Relaxed structures from a DFT study of interstitial W in ScAl7N8 (Cm)

They can include metastable forms and reference structures, such as a clean host or a free molecule. Learned potentials proposed many of the starting structures, and made any amorphous part.

A periodic cell (Al28N32Sc4W, charge +4, atomic moments summing to 1.7 μB), relaxed in r2SCAN:
65
Lattice="-5.0116 6.3218 5.4805 5.0116 6.3218 -5.4805 -5.0257 6.3218 -5.484" pbc="T T T"
Al -0.117 11.232 -8.111
N -0.604 9.506 -7.494
Al -2.574 9.576 -7.263
Al -2.464 12.712 -7.291
N -0.555 12.743 -7.255
Al -2.503 15.779 -7.315
Sc 4.98 6.301 -5.46
Al 0.081 6.353 -5.463
N 2.026 6.352 -5.491
Sc 0.034 9.466 -5.496
N 2.098 9.479 -5.471
Sc -4.98 12.672 -5.471
N -2.901 12.653 -5.48
N -2.994 6.303 -5.437
Al -4.947 9.493 -5.413
N -3.006 9.491 -5.447
N -2.794 15.783 -5.353
Al -2.462 7.883 -4.559
Al -2.444 11.085 -4.555
Al -2.173 14.08 -4.589
N -0.583 7.808 -4.526
Al 2.568 7.935 -4.517
N -5.594 7.993 -4.501
N -5.588 11.002 -4.509
N -0.569 11.146 -4.533
N -5.697 14.348 -4.479
N -5.605 17.214 -4.441
W -4.106 15.62 -3.771
N -3.106 4.652 -2.762
Al -4.996 7.948 -2.752
N -3.106 7.877 -2.763
Al 0.016 7.882 -2.764
Al -5.003 11.065 -2.754
N -3.106 11.109 -2.767
Al 0.016 11.064 -2.771
N -2.911 14.313 -2.794
Al 0.08 4.79 -2.698
N 1.979 4.803 -2.696
N 1.92 7.904 -2.715
Al -5.883 14.107 -2.635
Al -2.55 9.494 -2.027
N -0.639 9.48 -1.95
Al -2.491 6.33 -1.852
N -0.624 6.325 -1.922
N -5.624 9.499 -1.945
N -0.583 12.646 -1.945
Al -2.481 12.654 -1.866
N -0.395 3.167 -1.805
N -5.631 12.554 -1.761
Al -2.273 3.167 -1.714
Al -7.554 12.465 -1.731
Al -0.865 9.49 -0.159
N -2.811 9.506 -0.055
Al -4.917 6.278 0.019
N -3.008 6.264 -0.02
Sc -4.969 9.532 -0.041
Al -2.663 7.838 0.897
Al -7.31 11.174 0.932
Al -2.436 4.703 0.959
N -5.326 7.812 1
Al -2.544 11.137 0.987
N -5.469 11.187 1.01
N -3.103 4.693 2.762
Al -4.887 7.879 2.806
N -2.884 7.856 2.809

A periodic cell (Al28N32Sc4W, charge +2), relaxed in r2SCAN:
65
Lattice="-5.0116 6.3218 5.4805 5.0116 6.3218 -5.4805 -5.0257 6.3218 -5.484" pbc="T T T"
Al -0.12 11.237 -8.118
N -0.552 9.482 -7.509
Al -2.505 9.482 -7.328
Al -2.488 12.694 -7.287
N -0.578 12.745 -7.242
N -2.943 6.331 -5.484
N 1.975 6.36 -5.483
Al -4.978 9.482 -5.453
N -3.013 9.482 -5.487
Sc -0.003 9.482 -5.498
N 2.057 9.482 -5.471
N -2.943 12.633 -5.484
Sc -5.017 12.689 -5.469
Sc -5.016 18.919 -5.469
Al 0.058 6.349 -5.436
N -2.58 15.803 -5.392
Al -2.468 7.893 -4.567
Al -2.468 11.071 -4.566
Al -2.297 14.094 -4.568
N -0.591 7.821 -4.511
Al 2.553 7.932 -4.53
N -5.606 7.977 -4.522
N -5.606 10.987 -4.523
N -0.592 11.142 -4.511
N -5.732 14.303 -4.441
N -5.732 17.304 -4.441
W -4.145 15.804 -3.934
N -3.094 4.734 -2.756
Al -5.007 7.932 -2.769
N -3.121 7.876 -2.775
Al -5.007 11.032 -2.769
N -3.121 11.088 -2.775
N -3.094 14.229 -2.756
Al 0.049 4.771 -2.669
N 1.95 4.77 -2.671
Al 0.004 7.893 -2.747
N 1.915 7.917 -2.712
Al 0.004 11.071 -2.747
Al -5.13 14.048 -2.637
N -5.598 9.482 -1.972
Al -2.596 9.482 -1.998
Al -2.51 6.334 -1.851
N -0.638 6.338 -1.916
N -0.674 9.482 -1.935
Al -2.51 12.63 -1.85
N -0.638 12.626 -1.916
Al -2.404 3.16 -1.768
N -0.516 3.16 -1.813
Al -7.485 9.482 -1.829
N -5.59 12.541 -1.762
Al -7.5 12.591 -1.806
Al -0.904 9.482 -0.121
Al -4.954 6.293 0.045
N -3.036 6.282 -0.003
Sc -5.093 9.482 -0.007
N -2.864 9.481 -0.041
Al -7.308 11.191 0.912
Al -2.459 4.71 0.951
N -5.451 7.768 1.034
Al -2.611 7.828 0.989
Al -2.611 11.135 0.989
N -5.451 11.196 1.034
N -3.097 4.725 2.769
Al -4.963 7.871 2.812
N -3.062 7.872 2.81

A periodic cell (Al28N32Sc4W, charge +2, atomic moments summing to 1.7 μB), relaxed in r2SCAN:
65
Lattice="-5.0116 6.3218 5.4805 5.0116 6.3218 -5.4805 -5.0257 6.3218 -5.484" pbc="T T T"
Al -0.116 11.25 -8.105
N -0.556 9.482 -7.52
Al -2.505 9.482 -7.326
Al -2.491 12.698 -7.282
N -0.581 12.754 -7.231
N -2.94 6.319 -5.475
N 1.981 6.36 -5.485
Al -4.985 9.482 -5.456
N -3.017 9.482 -5.486
Sc -0.007 9.482 -5.502
N 2.053 9.482 -5.485
N -2.94 12.645 -5.475
Sc -5.018 12.694 -5.465
Sc -5.018 18.913 -5.465
Al 0.068 6.35 -5.435
N -2.546 15.804 -5.386
Al -2.472 7.891 -4.568
Al -2.472 11.073 -4.568
N -0.593 7.82 -4.518
Al 2.553 7.935 -4.535
N -5.607 7.976 -4.525
N -5.607 10.987 -4.525
N -0.593 11.144 -4.518
Al -2.261 14.089 -4.549
N -5.74 14.292 -4.415
N -5.74 17.315 -4.415
W -4.172 15.804 -3.992
N -3.108 4.741 -2.769
Al -5.009 7.934 -2.77
N -3.125 7.875 -2.777
Al 0.001 7.894 -2.752
Al -5.009 11.03 -2.77
N -3.125 11.089 -2.777
Al 0.001 11.07 -2.752
N -3.108 14.223 -2.769
Al 0.054 4.771 -2.658
N 1.95 4.772 -2.661
N 1.913 7.917 -2.714
Al -5.128 14.035 -2.624
N -5.601 9.482 -1.974
Al -2.602 9.482 -1.999
N -0.691 9.482 -1.96
Al -2.511 6.337 -1.851
N -0.639 6.34 -1.916
Al -2.511 12.627 -1.851
N -0.639 12.624 -1.916
Al -2.42 3.16 -1.795
N -0.525 3.16 -1.817
Al -7.493 9.482 -1.827
N -5.592 12.531 -1.751
Al -7.502 12.588 -1.801
Al -0.893 9.482 -0.139
Al -4.943 6.292 0.046
N -3.031 6.282 -0.004
Sc -5.1 9.482 -0.005
N -2.861 9.482 -0.04
Al -2.459 4.707 0.946
Al -7.273 11.197 0.931
N -5.425 7.763 1.041
Al -2.616 7.833 0.995
Al -2.616 11.131 0.995
N -5.425 11.2 1.041
N -3.099 4.725 2.766
Al -4.958 7.871 2.822
N -3.061 7.87 2.819

A periodic cell (Al28N32Sc4W), relaxed in r2SCAN:
65
Lattice="-5.0116 6.3218 5.4805 5.0116 6.3218 -5.4805 -5.0257 6.3218 -5.484" pbc="T T T"
Al -0.003 11.056 -8.173
N -0.642 9.501 -7.421
Al -2.626 15.588 -7.43
Al -2.511 9.521 -7.329
Al -2.429 12.607 -7.304
N -0.525 12.632 -7.292
Sc 0.008 9.444 -5.491
N -3.008 9.473 -5.469
N -2.933 12.632 -5.488
Al -4.988 15.821 -5.483
N -3.035 15.799 -5.465
Al -4.961 9.464 -5.43
N 2.084 9.464 -5.44
Sc -4.998 12.633 -5.443
Al 2.58 7.88 -4.559
Al -2.431 11.071 -4.556
Al -2.438 14.212 -4.551
N -0.564 7.761 -4.512
Al -2.43 7.877 -4.545
N -5.579 7.96 -4.499
N -5.563 10.944 -4.472
N -0.547 11.133 -4.509
N -5.555 14.347 -4.519
N -5.535 17.313 -4.482
Al 0.003 7.817 -2.757
N 1.889 7.754 -2.794
Al 0.069 11.086 -2.758
Al -4.957 14.298 -2.762
Al 0.037 4.741 -2.7
N 1.953 4.757 -2.739
Al -4.968 7.881 -2.735
N -3.044 7.903 -2.725
Al -4.914 11.011 -2.706
N -3.021 11.043 -2.749
N -3.046 14.257 -2.725
N -3.13 4.724 -2.567
N -5.713 9.342 -1.969
N -0.594 12.645 -1.965
Al -7.548 12.887 -1.977
N -0.623 6.3 -1.889
Al -2.37 9.485 -1.86
N -0.446 9.471 -1.87
Al -2.48 12.642 -1.867
N -5.608 12.809 -1.938
Al -2.417 3.144 -1.767
N -0.518 3.158 -1.775
Al -2.493 6.335 -1.784
W -6.553 11.067 -0.906
Al -4.971 6.322 0.035
Sc -4.851 9.453 -0.003
N -2.78 9.509 -0.042
Sc -9.999 12.645 -0.033
N -7.94 12.647 -0.024
Al -4.9 12.589 0.014
N -2.978 12.628 -0.011
N -3.004 6.339 0.05
Al -2.4 7.95 0.909
Al -2.399 11.057 0.938
Al -2.413 4.722 0.951
N -5.604 7.793 0.974
N -5.674 11.098 1.109
Al -7.583 11.049 1.188
Al -5.036 7.924 2.718
N -3.145 8.035 2.659
N -3.029 4.776 2.752

A periodic cell (Al28N32Sc4W, charge +6), relaxed in r2SCAN:
65
Lattice="-5.0116 6.3218 5.4805 5.0116 6.3218 -5.4805 -5.0257 6.3218 -5.484" pbc="T T T"
Al 0.28 11.163 -8.136
N -0.56 9.474 -7.538
Al -2.425 12.635 -7.331
N -0.522 12.607 -7.339
Al -3.274 9.481 -7.12
Al -4.63 15.802 -5.637
N -2.897 6.336 -5.474
N 1.888 6.422 -5.518
Al -0.074 6.484 -5.516
Sc -0.009 9.477 -5.477
N 2.093 9.48 -5.486
Al -0.081 12.47 -5.52
N -2.896 12.62 -5.477
N -2.746 15.801 -5.478
Sc -4.994 6.302 -5.447
Sc -4.993 12.652 -5.448
Al -5.086 9.478 -5.264
N -3.142 9.478 -5.327
N -5.622 7.922 -4.469
Al -2.49 7.917 -4.465
N -0.623 7.875 -4.462
Al 2.539 7.907 -4.535
N -5.622 11.034 -4.468
Al -2.49 11.039 -4.466
N -0.624 11.08 -4.462
Al -2.343 14.132 -4.544
N -5.441 14.439 -4.446
N -5.458 17.158 -4.449
W -6.482 15.789 -3.72
N 1.958 4.674 -2.751
N -2.887 4.726 -2.73
Al -0.068 4.816 -2.661
Al -4.948 7.896 -2.733
Al 0.054 7.897 -2.731
N 1.947 7.863 -2.73
Al -4.946 11.06 -2.734
Al 0.057 11.058 -2.732
Al -4.721 14.109 -2.651
N -2.878 14.229 -2.729
N -3.057 7.919 -2.645
N -3.054 11.035 -2.645
Al -7.466 9.479 -1.983
N -5.609 9.479 -2.034
N -0.584 6.357 -1.876
N -0.579 12.599 -1.878
N -5.529 12.669 -1.855
Al -2.336 3.158 -1.771
N -0.345 3.158 -1.759
Al -2.45 6.363 -1.793
Al -2.396 9.476 -1.767
N -0.468 9.478 -1.775
Al -7.432 12.646 -1.846
Al -2.446 12.59 -1.793
Sc -5.297 9.481 -0.109
N -3.13 6.212 -0.038
N -2.993 9.476 0.181
Al -2.472 4.732 0.947
Al -3.363 7.738 0.881
Al -7.351 11.147 0.94
Al -3.35 11.217 0.884
N -5.37 7.735 0.973
N -5.37 11.221 0.974
N -3.046 7.966 2.725
N -3.063 4.776 2.752
Al -5.085 7.822 2.82

A periodic cell (Al28N32Sc4W, charge +1, atomic moments summing to 0.8 μB), relaxed in r2SCAN:
65
Lattice="-5.0116 6.3218 5.4805 5.0116 6.3218 -5.4805 -5.0257 6.3218 -5.484" pbc="T T T"
Al -0.102 11.233 -8.12
N -0.564 9.482 -7.504
Al -2.508 9.482 -7.327
Al -2.485 12.692 -7.289
N -0.577 12.746 -7.246
N -2.917 6.33 -5.484
N 1.961 6.358 -5.483
Al -4.984 9.482 -5.458
N -3.018 9.482 -5.482
Sc 0.006 9.482 -5.505
N 2.066 9.482 -5.477
N -2.917 12.634 -5.484
Sc -4.995 12.728 -5.456
Sc -4.995 18.879 -5.456
Al 0.048 6.348 -5.435
Al -2.464 7.892 -4.566
Al -2.464 11.072 -4.566
Al -2.305 14.12 -4.565
N -0.589 7.829 -4.512
Al 2.559 7.923 -4.542
N -5.599 7.964 -4.537
N -5.598 11 -4.537
N -0.589 11.135 -4.512
N -5.781 14.279 -4.417
N -5.781 17.329 -4.417
W -4.159 15.804 -3.948
Al -4.999 7.925 -2.782
N -3.116 7.875 -2.777
Al -4.999 11.039 -2.782
N -3.116 11.089 -2.777
N -3.087 4.756 -2.736
Al 0.039 4.778 -2.656
N 1.932 4.77 -2.657
Al 0.005 7.9 -2.747
N 1.919 7.915 -2.723
Al 0.005 11.064 -2.747
N -3.087 14.208 -2.736
Al -5.114 14.052 -2.639
N -5.577 9.482 -2.008
Al -2.609 9.482 -1.982
N -0.632 6.353 -1.902
N -0.691 9.482 -1.945
N -0.632 12.61 -1.902
Al -2.419 3.16 -1.793
N -0.527 3.16 -1.814
Al -2.505 6.336 -1.843
Al -7.47 9.482 -1.844
N -5.589 12.539 -1.765
Al -7.496 12.594 -1.808
Al -2.505 12.628 -1.843
Al -0.887 9.482 -0.113
Al -4.963 6.294 0.046
N -3.051 6.284 -0.002
N -7.477 9.482 0.039
Sc -5.16 9.482 -0.008
N -2.881 9.482 -0.041
Al -2.453 4.719 0.938
Al -7.316 11.165 0.915
Al -2.635 7.837 0.994
Al -2.635 11.126 0.993
N -5.446 11.209 1.05
N -5.446 7.755 1.05
N -3.093 4.727 2.757
Al -4.973 7.864 2.824
N -3.08 7.872 2.824

A periodic cell (Al28N32Sc4W, charge +3, atomic moments summing to 0.8 μB), relaxed in r2SCAN:
65
Lattice="-5.0116 6.3218 5.4805 5.0116 6.3218 -5.4805 -5.0257 6.3218 -5.484" pbc="T T T"
Al -0.132 11.245 -8.095
N -0.548 9.482 -7.516
Al -2.504 9.482 -7.324
Al -2.492 12.699 -7.281
N -0.581 12.752 -7.231
N -2.958 6.324 -5.479
N 1.992 6.357 -5.482
Al -4.978 9.482 -5.45
N -3.013 9.482 -5.487
Sc -0.01 9.482 -5.491
N 2.05 9.482 -5.477
N -2.958 12.64 -5.479
Sc -5.032 12.672 -5.473
Sc -5.032 18.935 -5.473
Al 0.072 6.347 -5.435
N -2.657 15.804 -5.356
Al -2.474 7.893 -4.569
Al -2.474 11.07 -4.569
N -0.595 7.812 -4.516
Al 2.55 7.938 -4.526
N -5.61 7.981 -4.516
N -5.61 10.982 -4.516
N -0.595 11.152 -4.516
Al -2.262 14.058 -4.549
N -5.693 14.33 -4.432
N -5.694 17.277 -4.432
W -4.143 15.804 -3.995
N -3.122 4.715 -2.78
Al -5.015 7.937 -2.763
N -3.128 7.875 -2.776
Al 0 7.886 -2.752
Al -5.014 11.027 -2.763
N -3.128 11.089 -2.776
Al 0 11.078 -2.753
N -3.122 14.249 -2.78
Al 0.061 4.764 -2.669
N 1.965 4.771 -2.673
N 1.909 7.916 -2.707
Al -5.143 14.04 -2.615
Al -2.591 9.482 -2.017
Al -2.517 6.337 -1.852
N -0.646 6.326 -1.925
N -5.619 9.482 -1.949
N -0.675 9.482 -1.95
Al -2.517 12.627 -1.852
N -0.646 12.638 -1.925
Al -2.4 3.16 -1.768
N -0.513 3.16 -1.814
Al -7.501 9.482 -1.838
N -5.592 12.533 -1.751
Al -7.503 12.587 -1.801
Al -0.919 9.482 -0.148
Al -4.939 6.295 0.046
N -3.02 6.285 -0.002
Sc -5.037 9.482 -0.011
N -2.847 9.482 -0.041
Al -7.273 11.228 0.931
Al -2.461 4.703 0.955
N -5.438 7.781 1.028
Al -2.598 7.828 0.994
Al -2.598 11.136 0.994
N -5.438 11.183 1.028
N -3.102 4.726 2.773
Al -4.951 7.877 2.812
N -3.046 7.871 2.807

A periodic cell (Al28N32Sc4W, charge +3, atomic moments summing to 2.6 μB), relaxed in r2SCAN:
65
Lattice="-5.0116 6.3218 5.4805 5.0116 6.3218 -5.4805 -5.0257 6.3218 -5.484" pbc="T T T"
Al -0.106 11.226 -8.124
N -0.628 9.51 -7.495
Al -2.583 9.578 -7.261
Al -2.458 12.716 -7.284
N -0.551 12.74 -7.265
Al 0.081 6.362 -5.464
N 2.019 6.363 -5.494
Sc 0.047 9.462 -5.514
N 2.111 9.479 -5.484
Sc -4.96 12.703 -5.455
N -2.87 12.663 -5.47
N -2.983 6.289 -5.428
Al -4.95 9.499 -5.415
N -3.009 9.491 -5.44
N -2.638 15.773 -5.373
Al -2.459 7.879 -4.558
Al -2.438 11.087 -4.553
Al -2.141 14.104 -4.557
N -0.58 7.82 -4.525
Al 2.572 7.938 -4.524
N -5.59 7.99 -4.507
N -5.579 11.015 -4.516
N -0.562 11.13 -4.531
N -5.789 14.318 -4.494
N -5.661 17.234 -4.444
W -4.171 15.615 -3.806
N -3.098 4.66 -2.754
Al -4.985 7.944 -2.76
N -3.099 7.871 -2.764
Al 0.017 7.892 -2.758
Al -4.992 11.076 -2.762
N -3.099 11.116 -2.77
Al 0.019 11.051 -2.766
N -2.829 14.297 -2.794
Al 0.081 4.804 -2.683
N 1.971 4.812 -2.685
N 1.926 7.908 -2.718
Al -5.901 14.108 -2.649
N -5.596 9.503 -1.978
Al -2.576 9.497 -2.018
Al -2.483 6.318 -1.851
N -0.614 6.34 -1.907
N -0.656 9.478 -1.938
N -0.568 12.627 -1.933
Al -2.477 12.674 -1.873
N -0.385 3.178 -1.801
Al -7.493 9.456 -1.824
N -5.634 12.557 -1.762
Al -2.274 3.149 -1.749
Al -7.558 12.464 -1.727
N -2.865 9.515 -0.061
Al -0.912 9.483 -0.143
N -3.019 6.245 -0.03
Al -4.917 6.261 0.01
Sc -5.053 9.534 -0.033
Sc -0.024 12.608 0.027
Al -2.428 4.704 0.949
Al -2.742 7.837 0.897
Al -7.304 11.145 0.945
N -5.262 7.786 1.006
Al -2.582 11.14 0.986
N -5.453 11.215 1.028
N -3.096 4.687 2.758
Al -4.898 7.874 2.823
N -2.903 7.853 2.83

A periodic cell (Al28N32Sc4W, charge +5, atomic moments summing to 0.8 μB), relaxed in r2SCAN:
65
Lattice="-5.0116 6.3218 5.4805 5.0116 6.3218 -5.4805 -5.0257 6.3218 -5.484" pbc="T T T"
Al 0.206 11.141 -8.185
N -0.716 9.481 -7.563
N -0.537 12.622 -7.373
Al -2.436 12.653 -7.359
Al -2.753 9.481 -7.152
Al -4.589 15.803 -5.657
Al -0.104 6.483 -5.55
Al -0.106 12.478 -5.552
N 1.867 6.433 -5.545
Sc -0.015 9.481 -5.524
N 2.057 9.481 -5.505
N -2.885 12.627 -5.5
Sc -4.992 12.667 -5.476
N -2.69 15.803 -5.511
Al -5.043 9.481 -5.393
N -3.106 9.482 -5.38
Al 2.544 7.918 -4.572
N -5.61 7.947 -4.521
Al -2.489 7.916 -4.491
N -0.626 7.883 -4.494
N -5.61 11.016 -4.521
Al -2.49 11.048 -4.492
N -0.627 11.079 -4.494
Al -2.359 14.134 -4.536
N -5.346 14.454 -4.513
N -5.349 17.152 -4.513
N 1.945 4.706 -2.758
Al -4.951 7.904 -2.778
Al 0.046 7.894 -2.758
N 1.943 7.875 -2.762
Al -4.95 11.059 -2.779
Al 0.046 11.068 -2.76
N -2.951 4.73 -2.746
N -3.056 7.921 -2.675
N -3.056 11.042 -2.676
Al -4.804 14.144 -2.703
N -2.95 14.232 -2.746
Al -0.039 4.763 -2.626
N -5.596 9.482 -2.063
Al -7.453 9.482 -2.019
N -0.594 6.346 -1.908
Al -7.446 12.632 -1.878
N -0.592 12.615 -1.907
N -5.547 12.663 -1.892
Al -2.386 3.16 -1.802
N -0.482 3.158 -1.791
Al -2.468 6.347 -1.822
Al -2.393 9.482 -1.813
N -0.467 9.481 -1.804
Al -2.466 12.616 -1.822
N -3.145 6.208 -0.064
Sc -5.36 9.481 -0.121
Sc -10.001 12.619 0.004
N -7.893 12.659 -0.018
N -3.034 9.48 0.153
Al -2.468 4.722 0.908
Al -3.408 7.701 0.895
Al -7.369 11.151 0.945
Al -3.407 11.261 0.894
N -5.373 7.735 0.975
N -5.373 11.226 0.977
W -1.547 9.478 1.546
N -3.067 4.766 2.719
N -3.066 7.935 2.723
Al -5.051 7.876 2.852

A periodic cell (Al28N32Sc4W, charge +6), relaxed in r2SCAN:
65
Lattice="-5.0116 6.3218 5.4805 5.0116 6.3218 -5.4805 -5.0257 6.3218 -5.484" pbc="T T T"
Al 0 11.039 -8.164
N -0.726 9.55 -7.353
Al -2.636 12.567 -7.357
Al -2.678 15.852 -7.412
Al -2.599 9.518 -7.236
N -0.652 12.761 -7.136
N -2.98 6.285 -5.443
N 1.915 6.279 -5.424
Al -0.029 6.377 -5.396
Al -5.005 9.439 -5.438
N 2.012 9.441 -5.435
N -3.084 9.5 -5.414
Sc -0.057 9.465 -5.435
N -3.014 12.749 -5.4
N -2.77 15.697 -5.433
N -0.64 7.824 -4.452
Al -2.505 7.88 -4.545
Al 2.52 7.88 -4.527
N -5.647 7.961 -4.492
Al -2.512 11.045 -4.47
N -0.637 11.185 -4.48
N -5.631 10.873 -4.425
W -3.39 14.288 -4.385
N -5.282 14.368 -4.431
N -5.612 17.367 -4.414
Al -4.973 7.91 -2.81
N -3.121 4.701 -2.691
Al -0.018 4.728 -2.707
N 1.87 4.715 -2.7
N -3.112 7.889 -2.721
Al 0.004 7.877 -2.72
N 1.915 7.867 -2.674
Al -5.046 11.017 -2.705
N -3.148 11.017 -2.66
Al -0.027 11.107 -2.729
Al -5.584 14.226 -2.574
N -3.053 14.235 -2.597
N -0.667 12.679 -1.974
Al -2.504 6.305 -1.927
N -0.623 6.307 -1.949
Al -2.417 9.438 -1.936
N -0.535 3.144 -1.807
N -5.731 9.358 -1.789
N -0.519 9.489 -1.839
Al -7.526 12.564 -1.757
N -5.612 12.568 -1.767
Al -2.528 12.573 -1.757
Al -2.431 3.206 -1.723
Al -6.291 7.96 -0.58
Sc -4.659 9.888 -0.071
N -2.838 6.231 0.011
Sc -0.507 6.237 0.013
N -2.62 9.475 0.029
Al -0.691 9.562 0.014
Al -4.764 6.136 0.06
N -5.023 7.923 0.801
Al -2.473 4.595 1.013
Al -3.01 7.876 0.951
Al -7.459 11.108 1.004
N -5.617 11.183 1.033
Al -2.429 11.158 1.063
N -3.142 4.766 2.758
Al -5.001 7.909 2.758
N -2.946 7.867 2.814
Sc -5.015 6.328 5.459

A periodic cell (Al28N32Sc4W, charge +5, atomic moments summing to 0.8 μB), relaxed in r2SCAN:
65
Lattice="-5.0116 6.3218 5.4805 5.0116 6.3218 -5.4805 -5.0257 6.3218 -5.484" pbc="T T T"
Al -0.734 10.995 -8.159
N -0.673 9.364 -7.386
Al -2.536 9.305 -7.26
N -0.574 12.628 -7.305
Al -2.475 12.729 -7.259
Sc -0.03 9.403 -5.474
Al -5.04 9.474 -5.452
N -3.11 9.472 -5.484
N 2.042 9.453 -5.517
N -3.022 12.61 -5.497
Al -0.017 12.552 -5.457
N -2.732 15.654 -5.549
N -2.94 6.176 -5.342
Al 2.577 7.935 -4.563
Al -2.658 7.968 -4.569
Al -2.511 11.046 -4.579
N -0.716 7.627 -4.51
N -5.595 7.982 -4.502
N -5.653 10.971 -4.544
N -0.635 11.066 -4.531
Al -2.407 14.07 -4.528
N -5.761 14.222 -4.487
N -5.398 17.175 -4.507
Al -1.403 5.956 -3.875
N -2.855 4.716 -2.782
N -3.117 7.825 -2.754
Al -5.021 7.86 -2.753
N 1.893 7.863 -2.781
Al -5.012 11.022 -2.803
N -3.129 11.035 -2.788
Al -0.004 11.012 -2.768
Al -5.012 14.198 -2.793
N -3.096 14.237 -2.787
N 2.185 4.703 -2.676
Al 0.016 7.904 -2.731
Al 0.259 4.613 -2.584
N -0.709 6.22 -2.086
Al -7.49 9.437 -1.961
N -5.614 9.446 -1.998
Al -2.581 9.464 -1.955
Al -2.498 12.609 -1.963
N -0.647 12.573 -2.012
N -0.655 9.428 -1.884
N -5.547 12.598 -1.862
Al -2.385 3.069 -1.817
N -0.476 3.089 -1.829
Al -7.448 12.534 -1.829
Al -2.66 6.326 -1.712
Al -4.774 12.71 -0.192
Sc -0.218 12.643 -0.071
N -2.887 12.686 -0.082
N -3.111 6.25 0.046
Sc -0.074 6.312 -0.039
Sc -5.18 9.432 -0.034
N -2.877 9.443 -0.016
Al -0.875 9.379 -0.037
Al -2.5 4.682 0.936
W -8.417 10.711 0.938
Al -3.006 11.09 0.901
N -5.547 7.736 0.978
Al -2.616 7.777 1.028
N -5.011 11.225 1.02
Al -4.984 7.804 2.743
N -3.104 4.69 2.757
N -3.111 7.776 2.834

A periodic cell (Al28N32Sc4W, charge +4, atomic moments summing to 1.7 μB), relaxed in r2SCAN:
65
Lattice="-5.0116 6.3218 5.4805 5.0116 6.3218 -5.4805 -5.0257 6.3218 -5.484" pbc="T T T"
Al 0.345 11.185 -8.142
N -0.402 9.536 -7.504
N -0.479 12.641 -7.318
Al -2.399 12.668 -7.314
Al -3.328 9.491 -7.134
Al -4.743 15.8 -5.58
Sc -4.968 6.304 -5.469
N -2.862 6.351 -5.486
Al -0.093 6.498 -5.548
N 1.878 6.457 -5.543
Sc 0.042 9.51 -5.496
N 2.146 9.493 -5.492
N -2.919 12.638 -5.492
Al 0.01 12.575 -5.48
N -2.832 15.8 -5.504
Sc -4.984 12.692 -5.449
Al -5.095 9.49 -5.279
N -3.143 9.499 -5.341
Al -2.379 14.172 -4.562
N -5.609 7.932 -4.474
Al -2.471 7.938 -4.492
N -0.607 7.895 -4.478
Al 2.557 7.915 -4.54
N -5.608 11.047 -4.474
Al -2.463 11.075 -4.505
N -0.587 11.127 -4.489
N -5.634 14.421 -4.481
N -5.289 17.217 -4.438
W -6.609 16.041 -3.588
N -2.95 14.243 -2.758
N -2.801 4.747 -2.74
Al -0.116 4.835 -2.686
N 1.892 4.753 -2.729
Al -4.945 7.916 -2.739
N -3.046 7.94 -2.672
Al 0.072 7.93 -2.745
N 1.966 7.889 -2.738
Al -4.945 11.077 -2.734
N -3.048 11.071 -2.686
Al 0.057 11.079 -2.743
Al -4.814 14.182 -2.719
N -5.605 9.496 -2.019
N -0.564 6.396 -1.892
Al -7.468 9.498 -1.932
N -0.58 12.627 -1.905
Al -7.43 12.666 -1.854
N -5.537 12.689 -1.884
Al -2.341 3.138 -1.804
N -0.336 3.15 -1.788
Al -2.42 6.383 -1.829
Al -2.39 9.52 -1.804
N -0.473 9.503 -1.801
Al -2.456 12.643 -1.835
Sc -5.144 9.404 -0.091
N -3.058 6.248 -0.042
N -2.981 9.528 0.099
Al -2.647 7.764 0.84
Al -2.448 4.733 0.945
Al -7.363 11.107 0.89
N -5.363 11.207 0.932
Al -3.346 11.247 0.851
N -5.521 7.752 0.966
N -3.055 4.788 2.743
Al -5.011 7.807 2.715
N -3.047 7.962 2.719

A periodic cell (Al28N32Sc4W, charge +2, atomic moments summing to 1.7 μB), relaxed in r2SCAN:
65
Lattice="-5.0116 6.3218 5.4805 5.0116 6.3218 -5.4805 -5.0257 6.3218 -5.484" pbc="T T T"
Al -0.101 11.193 -8.126
N -0.688 9.512 -7.477
Al -2.62 9.577 -7.259
Al -2.472 12.709 -7.299
N -0.569 12.729 -7.288
Al 0.046 6.367 -5.462
N 1.982 6.37 -5.494
Sc 0.025 9.465 -5.528
N 2.092 9.488 -5.482
N -2.857 12.647 -5.486
N -3.002 6.286 -5.422
Al -4.982 9.515 -5.411
N -3.044 9.49 -5.433
Sc -4.949 12.769 -5.438
N -2.559 15.782 -5.408
Al -2.482 7.879 -4.556
Al -2.455 11.084 -4.554
Al -2.206 14.12 -4.56
N -0.604 7.831 -4.522
Al 2.549 7.941 -4.531
N -5.613 7.989 -4.521
N -5.599 11.05 -4.532
N -0.584 11.116 -4.524
N -5.892 14.314 -4.507
N -5.72 17.232 -4.442
W -4.21 15.599 -3.801
Al -5.004 7.937 -2.772
N -3.121 7.869 -2.766
Al -0.012 7.897 -2.752
Al -5.016 11.088 -2.774
N -3.125 11.132 -2.775
Al -0.006 11.051 -2.759
N -2.816 14.301 -2.777
N -3.098 4.672 -2.743
Al 0.044 4.819 -2.672
N 1.925 4.813 -2.684
N 1.902 7.914 -2.724
Al -5.916 14.12 -2.664
N -5.599 9.505 -2.006
Al -2.629 9.505 -2.015
N -0.635 6.358 -1.883
N -0.7 9.482 -1.942
N -0.59 12.617 -1.913
Al -2.496 12.685 -1.87
Al -2.301 3.157 -1.756
N -0.412 3.187 -1.793
Al -2.508 6.314 -1.846
Al -7.496 9.458 -1.831
N -5.669 12.561 -1.765
Al -7.591 12.47 -1.727
N -2.919 9.527 -0.072
Al -0.954 9.481 -0.142
N -3.072 6.248 -0.033
Al -4.967 6.257 0.005
Sc -5.14 9.531 -0.03
Sc -0.043 12.584 0.041
Al -2.451 4.723 0.939
Al -2.801 7.844 0.898
N -5.291 7.777 1.01
Al -7.34 11.122 0.95
Al -2.623 11.14 0.984
N -5.475 11.23 1.038
N -3.118 4.686 2.752
Al -4.948 7.872 2.828
N -2.956 7.853 2.842
